Relaxed structures: In0.875Ga0.125P0.875Sb0.125/In0.25Ga0.75P0.25Sb0.75 on In0.875Ga0.125As(001)

Each layer is strained to the substrate's lattice, and an alloy is one quasirandom cell.

Bulk In0.875Ga0.125P0.875Sb0.125, strained in its (001) plane (2 Ga, 14 In, 14 P and 2 Sb atoms), relaxed in r2SCAN+rVV10:
32
Lattice="8.5305 0 0 0 8.5305 0 0 0 11.5383" pbc="T T T"
In 0.026 4.264 0.643
In 0.138 8.53 0.552
Ga 4.1 8.516 0.579
In 4.235 4.284 0.689
P 2.205 0.033 2.041
Sb 6.313 0.005 2.013
P 2.107 4.241 2.12
P 6.422 4.229 2.079
In 2.037 6.416 3.457
In 2.144 2.128 3.59
In 6.546 6.27 3.564
In 6.391 2.227 3.696
P 0.037 2.146 5.096
P 4.231 2.16 5.116
P 0.049 6.384 5.067
Sb 4.262 6.38 5.068
In 0.021 8.518 6.521
In 4.246 0.105 6.63
In 0.044 4.28 6.568
In 4.229 4.169 6.676
P 6.421 0.021 7.97
P 6.41 4.247 8.013
P 2.123 4.357 8.094
P 2.109 8.445 8.052
In 2.129 2.133 9.394
In 6.387 2.11 9.438
Ga 2.141 6.403 9.384
In 6.372 6.422 9.4
P 0.115 6.38 10.692
P 0.015 2.153 10.77
P 4.13 6.482 10.779
P 4.23 2.05 10.862

Bulk In0.25Ga0.75P0.25Sb0.75, strained in its (001) plane (12 Ga, 4 In, 4 P and 12 Sb atoms), relaxed in r2SCAN+rVV10:
32
Lattice="8.5305 0 0 0 8.5305 0 0 0 12.1155" pbc="T T T"
Ga 0.127 4.323 0.938
Ga 4.153 4.32 0.885
In 4.424 8.501 0.885
In 8.327 8.497 0.972
P 2.189 4.374 2.28
Sb 6.359 4.285 2.362
Sb 2.155 8.441 2.421
P 6.319 8.52 2.569
In 2.275 2.298 3.82
Ga 2.286 6.246 3.822
Ga 6.245 6.489 3.844
Ga 6.254 2.041 3.85
P 4.281 6.367 5.219
Sb 8.52 6.371 5.215
P 4.362 2.135 5.308
Sb 8.449 2.131 5.312
Ga 4.329 4.277 6.539
Ga 4.29 8.493 6.551
Ga 8.482 4.286 6.771
Ga 8.524 8.484 6.771
Sb 2.186 4.331 8.12
Sb 6.35 4.275 8.232
Sb 2.191 8.448 8.157
Sb 6.361 8.521 8.283
In 2.143 2.128 9.8
Ga 6.375 2.191 9.815
Ga 6.379 6.347 9.8
Ga 2.159 6.387 9.763
Sb 0.003 6.331 11.323
Sb 4.266 6.321 11.322
Sb 4.339 2.231 11.445
Sb 8.448 2.219 11.456

A superlattice of the two layers (20 Ga, 28 In, 28 P and 20 Sb atoms), relaxed in r2SCAN:
96
Lattice="8.5305 0 0 0 8.5305 0 0 0 35.4909" pbc="T T T"
Ga 4.133 8.514 0.42
In 0.211 0.029 0.576
In 4.306 4.259 0.581
In 8.467 4.218 0.786
Sb 6.319 0.016 1.947
P 2.301 0.037 1.995
P 2.16 4.219 2.05
P 6.349 4.213 2.17
In 2.085 6.398 3.401
In 2.194 2.131 3.564
In 6.525 6.312 3.561
In 6.365 2.182 3.722
P 0.074 6.388 5.013
P 0.058 2.139 5.058
Sb 4.257 6.388 5.084
P 4.227 2.152 5.152
In 0.057 4.282 6.537
In 0.04 8.514 6.494
In 4.242 0.102 6.654
In 4.236 4.175 6.691
P 6.439 0.023 7.96
P 6.429 4.252 8.01
P 2.122 4.36 8.103
P 2.105 8.448 8.055
In 2.132 2.126 9.405
In 6.398 2.111 9.437
Ga 2.142 6.419 9.389
In 6.384 6.429 9.401
P 0.12 6.404 10.7
P 0.019 2.143 10.785
P 4.137 6.499 10.786
P 4.237 2.046 10.874
In 0.116 0.003 12.136
In 0.055 4.277 12.155
In 4.215 4.295 12.218
Ga 4.115 8.521 12.16
P 6.433 4.25 13.539
P 2.198 0.038 13.613
Sb 6.314 0.01 13.656
P 2.102 4.266 13.673
In 2.036 6.431 15.049
In 2.126 2.147 15.14
In 6.559 6.197 15.123
In 6.412 2.338 15.225
P 4.241 2.297 16.626
Sb 4.28 6.298 16.642
P 0.027 2.253 16.683
P 0.037 6.295 16.676
In 8.387 0.005 18.044
In 4.413 0.168 18.018
Ga 0.142 4.277 18.044
Ga 4.108 4.152 18.102
Sb 6.371 4.227 19.486
P 2.153 4.308 19.467
Sb 2.163 8.454 19.568
P 6.356 0.038 19.651
Ga 2.291 6.229 20.939
Ga 6.243 6.495 20.904
Ga 6.288 2.031 21.008
In 2.24 2.268 21.027
P 4.293 6.366 22.328
Sb 8.509 6.379 22.32
P 4.373 2.123 22.45
Sb 8.435 2.124 22.518
Ga 4.335 4.275 23.674
Ga 4.297 8.485 23.693
Ga 8.476 4.313 23.914
Ga 8.518 8.461 23.926
Sb 2.183 4.332 25.261
Sb 2.189 8.436 25.305
Sb 6.348 4.282 25.381
Sb 6.36 8.511 25.433
Ga 2.148 6.379 26.916
In 2.127 2.123 26.951
Ga 6.372 2.187 26.959
Ga 6.374 6.348 26.951
Sb 4.26 6.323 28.459
Sb 8.52 6.327 28.486
Sb 4.336 2.224 28.59
Sb 8.431 2.22 28.623
Ga 4.159 4.329 30.129
Ga 0.101 4.325 30.231
In 4.395 8.489 30.151
In 8.302 8.491 30.256
P 2.205 4.386 31.512
Sb 6.31 4.29 31.675
Sb 2.135 8.427 31.698
P 6.285 8.493 31.849
In 2.298 2.321 33.038
Ga 6.183 2.003 33.128
Ga 2.282 6.22 33.093
Ga 6.206 6.5 33.196
Sb 8.446 2.193 34.438
Sb 0.015 6.322 34.486
P 4.305 2.064 34.618
P 4.21 6.434 34.57
